Relaxed structures from a DFT study of NiAl (Pm-3m); in uniaxial strain normal to (111)

They can include metastable forms, forms that only their symmetry keeps from distorting, and reference structures, such as a clean host or a free molecule. Many lattices were held, and may come from another functional.

The crystal (NiAl), relaxed in r2SCAN with its uniaxial tensile strain held at 1.2% and no other strain:
{"group": "R-3m", "cell": {"a": 4.045, "c": 5.014}, "sites": [["Al", "3b", 0, 0, 0.5], ["Ni", "3a", 0, 0, 0]]}

The crystal (NiAl), relaxed in r2SCAN with its uniaxial tensile strain held at 3% and no other strain:
{"group": "R-3m", "cell": {"a": 4.045, "c": 5.103}, "sites": [["Al", "3b", 0, 0, 0.5], ["Ni", "3a", 0, 0, 0]]}

The crystal (NiAl), relaxed in r2SCAN with its uniaxial tensile strain held at 6% and no other strain:
{"group": "R-3m", "cell": {"a": 4.045, "c": 5.252}, "sites": [["Al", "3b", 0, 0, 0.5], ["Ni", "3a", 0, 0, 0]]}

The crystal (NiAl), relaxed in r2SCAN with its uniaxial tensile strain held at 9% and no other strain:
{"group": "R-3m", "cell": {"a": 4.045, "c": 5.4}, "sites": [["Al", "3b", 0, 0, 0.5], ["Ni", "3a", 0, 0, 0]]}

The crystal (NiAl), relaxed in r2SCAN with its uniaxial tensile strain held at 12% and no other strain:
{"group": "R-3m", "cell": {"a": 4.045, "c": 5.549}, "sites": [["Al", "3b", 0, 0, 0.5], ["Ni", "3a", 0, 0, 0]]}

The crystal (NiAl), relaxed in r2SCAN with its uniaxial tensile strain held at 15% and no other strain:
{"group": "R-3m", "cell": {"a": 4.045, "c": 5.698}, "sites": [["Al", "3b", 0, 0, 0.5], ["Ni", "3a", 0, 0, 0]]}

The crystal (NiAl), relaxed in r2SCAN with its uniaxial tensile strain held at 18% and no other strain:
{"group": "R-3m", "cell": {"a": 4.045, "c": 5.846}, "sites": [["Al", "3b", 0, 0, 0.5], ["Ni", "3a", 0, 0, 0]]}

The crystal (NiAl), relaxed in r2SCAN with its uniaxial tensile strain held at 21% and no other strain:
{"group": "R-3m", "cell": {"a": 4.045, "c": 5.995}, "sites": [["Al", "3b", 0, 0, 0.5], ["Ni", "3a", 0, 0, 0]]}

The crystal (NiAl), relaxed in r2SCAN with its uniaxial tensile strain held at 24% and no other strain:
{"group": "R-3m", "cell": {"a": 4.045, "c": 6.143}, "sites": [["Al", "3b", 0, 0, 0.5], ["Ni", "3a", 0, 0, 0]]}

The crystal (NiAl), relaxed in r2SCAN with its uniaxial tensile strain held at 27% and no other strain:
{"group": "R-3m", "cell": {"a": 4.045, "c": 6.292}, "sites": [["Al", "3b", 0, 0, 0.5], ["Ni", "3a", 0, 0, 0]]}

The crystal (NiAl), relaxed in r2SCAN with its uniaxial tensile strain held at 30% and no other strain:
{"group": "R-3m", "cell": {"a": 4.045, "c": 6.441}, "sites": [["Al", "3b", 0, 0, 0.5], ["Ni", "3a", 0, 0, 0]]}

The crystal (NiAl), relaxed in r2SCAN with its uniaxial tensile strain held at 33% and no other strain:
{"group": "R-3m", "cell": {"a": 4.045, "c": 6.589}, "sites": [["Al", "3b", 0, 0, 0.5], ["Ni", "3a", 0, 0, 0]]}

The crystal (NiAl), relaxed in r2SCAN with its uniaxial tensile strain held at 36% and no other strain:
{"group": "R-3m", "cell": {"a": 4.045, "c": 6.738}, "sites": [["Al", "3b", 0, 0, 0.5], ["Ni", "3a", 0, 0, 0]]}

The crystal (NiAl), relaxed in PBEsol with its uniaxial tensile strain held at 1.2% and no other strain:
{"group": "R-3m", "cell": {"a": 4.051, "c": 5.021}, "sites": [["Al", "3b", 0, 0, 0.5], ["Ni", "3a", 0, 0, 0]]}

The crystal (NiAl), relaxed in PBEsol with its uniaxial tensile strain held at 3% and no other strain:
{"group": "R-3m", "cell": {"a": 4.051, "c": 5.11}, "sites": [["Al", "3b", 0, 0, 0.5], ["Ni", "3a", 0, 0, 0]]}

The crystal (NiAl), relaxed in PBEsol with its uniaxial tensile strain held at 6% and no other strain:
{"group": "R-3m", "cell": {"a": 4.051, "c": 5.259}, "sites": [["Al", "3b", 0, 0, 0.5], ["Ni", "3a", 0, 0, 0]]}

The crystal (NiAl), relaxed in PBEsol with its uniaxial tensile strain held at 9% and no other strain:
{"group": "R-3m", "cell": {"a": 4.051, "c": 5.408}, "sites": [["Al", "3b", 0, 0, 0.5], ["Ni", "3a", 0, 0, 0]]}

The crystal (NiAl), relaxed in PBEsol with its uniaxial tensile strain held at 12% and no other strain:
{"group": "R-3m", "cell": {"a": 4.051, "c": 5.556}, "sites": [["Al", "3b", 0, 0, 0.5], ["Ni", "3a", 0, 0, 0]]}

The crystal (NiAl), relaxed in PBEsol with its uniaxial tensile strain held at 15% and no other strain:
{"group": "R-3m", "cell": {"a": 4.051, "c": 5.705}, "sites": [["Al", "3b", 0, 0, 0.5], ["Ni", "3a", 0, 0, 0]]}

The crystal (NiAl), relaxed in PBEsol with its uniaxial tensile strain held at 18% and no other strain:
{"group": "R-3m", "cell": {"a": 4.051, "c": 5.854}, "sites": [["Al", "3b", 0, 0, 0.5], ["Ni", "3a", 0, 0, 0]]}

The crystal (NiAl), relaxed in PBEsol with its uniaxial tensile strain held at 21% and no other strain:
{"group": "R-3m", "cell": {"a": 4.051, "c": 6.003}, "sites": [["Al", "3b", 0, 0, 0.5], ["Ni", "3a", 0, 0, 0]]}

The crystal (NiAl), relaxed in PBEsol with its uniaxial tensile strain held at 24% and no other strain:
{"group": "R-3m", "cell": {"a": 4.051, "c": 6.152}, "sites": [["Al", "3b", 0, 0, 0.5], ["Ni", "3a", 0, 0, 0]]}

The crystal (NiAl), relaxed in PBEsol with its uniaxial tensile strain held at 27% and no other strain:
{"group": "R-3m", "cell": {"a": 4.051, "c": 6.301}, "sites": [["Al", "3b", 0, 0, 0.5], ["Ni", "3a", 0, 0, 0]]}

The crystal (NiAl), relaxed in PBEsol with its uniaxial tensile strain held at 30% and no other strain:
{"group": "R-3m", "cell": {"a": 4.051, "c": 6.449}, "sites": [["Al", "3b", 0, 0, 0.5], ["Ni", "3a", 0, 0, 0]]}

The crystal (NiAl), relaxed in PBEsol with its uniaxial tensile strain held at 33% and no other strain:
{"group": "R-3m", "cell": {"a": 4.051, "c": 6.598}, "sites": [["Al", "3b", 0, 0, 0.5], ["Ni", "3a", 0, 0, 0]]}

The crystal (NiAl), relaxed in PBEsol with its uniaxial tensile strain held at 36% and no other strain:
{"group": "R-3m", "cell": {"a": 4.051, "c": 6.747}, "sites": [["Al", "3b", 0, 0, 0.5], ["Ni", "3a", 0, 0, 0]]}

The crystal (NiAl), relaxed in RPBE with its uniaxial tensile strain held at 1.2% and no other strain:
{"group": "R-3m", "cell": {"a": 4.124, "c": 5.111}, "sites": [["Al", "3b", 0, 0, 0.5], ["Ni", "3a", 0, 0, 0]]}

The crystal (NiAl), relaxed in RPBE with its uniaxial tensile strain held at 3% and no other strain:
{"group": "R-3m", "cell": {"a": 4.124, "c": 5.202}, "sites": [["Al", "3b", 0, 0, 0.5], ["Ni", "3a", 0, 0, 0]]}

The crystal (NiAl), relaxed in RPBE with its uniaxial tensile strain held at 6% and no other strain:
{"group": "R-3m", "cell": {"a": 4.124, "c": 5.353}, "sites": [["Al", "3b", 0, 0, 0.5], ["Ni", "3a", 0, 0, 0]]}

The crystal (NiAl), relaxed in RPBE with its uniaxial tensile strain held at 9% and no other strain:
{"group": "R-3m", "cell": {"a": 4.124, "c": 5.505}, "sites": [["Al", "3b", 0, 0, 0.5], ["Ni", "3a", 0, 0, 0]]}

The crystal (NiAl), relaxed in RPBE with its uniaxial tensile strain held at 12% and no other strain:
{"group": "R-3m", "cell": {"a": 4.124, "c": 5.656}, "sites": [["Al", "3b", 0, 0, 0.5], ["Ni", "3a", 0, 0, 0]]}

The crystal (NiAl), relaxed in RPBE with its uniaxial tensile strain held at 15% and no other strain:
{"group": "R-3m", "cell": {"a": 4.124, "c": 5.808}, "sites": [["Al", "3b", 0, 0, 0.5], ["Ni", "3a", 0, 0, 0]]}

The crystal (NiAl), relaxed in RPBE with its uniaxial tensile strain held at 18% and no other strain:
{"group": "R-3m", "cell": {"a": 4.124, "c": 5.959}, "sites": [["Al", "3b", 0, 0, 0.5], ["Ni", "3a", 0, 0, 0]]}

The crystal (NiAl), relaxed in RPBE with its uniaxial tensile strain held at 21% and no other strain:
{"group": "R-3m", "cell": {"a": 4.124, "c": 6.111}, "sites": [["Al", "3b", 0, 0, 0.5], ["Ni", "3a", 0, 0, 0]]}

The crystal (NiAl), relaxed in RPBE with its uniaxial tensile strain held at 24% and no other strain:
{"group": "R-3m", "cell": {"a": 4.124, "c": 6.262}, "sites": [["Al", "3b", 0, 0, 0.5], ["Ni", "3a", 0, 0, 0]]}

The crystal (NiAl), relaxed in RPBE with its uniaxial tensile strain held at 27% and no other strain:
{"group": "R-3m", "cell": {"a": 4.124, "c": 6.414}, "sites": [["Al", "3b", 0, 0, 0.5], ["Ni", "3a", 0, 0, 0]]}

The crystal (NiAl), relaxed in RPBE with its uniaxial tensile strain held at 30% and no other strain:
{"group": "R-3m", "cell": {"a": 4.124, "c": 6.565}, "sites": [["Al", "3b", 0, 0, 0.5], ["Ni", "3a", 0, 0, 0]]}

The crystal (NiAl), relaxed in RPBE with its uniaxial tensile strain held at 33% and no other strain:
{"group": "R-3m", "cell": {"a": 4.124, "c": 6.717}, "sites": [["Al", "3b", 0, 0, 0.5], ["Ni", "3a", 0, 0, 0]]}

The crystal (NiAl), relaxed in RPBE with its uniaxial tensile strain held at 36% and no other strain:
{"group": "R-3m", "cell": {"a": 4.124, "c": 6.868}, "sites": [["Al", "3b", 0, 0, 0.5], ["Ni", "3a", 0, 0, 0]]}
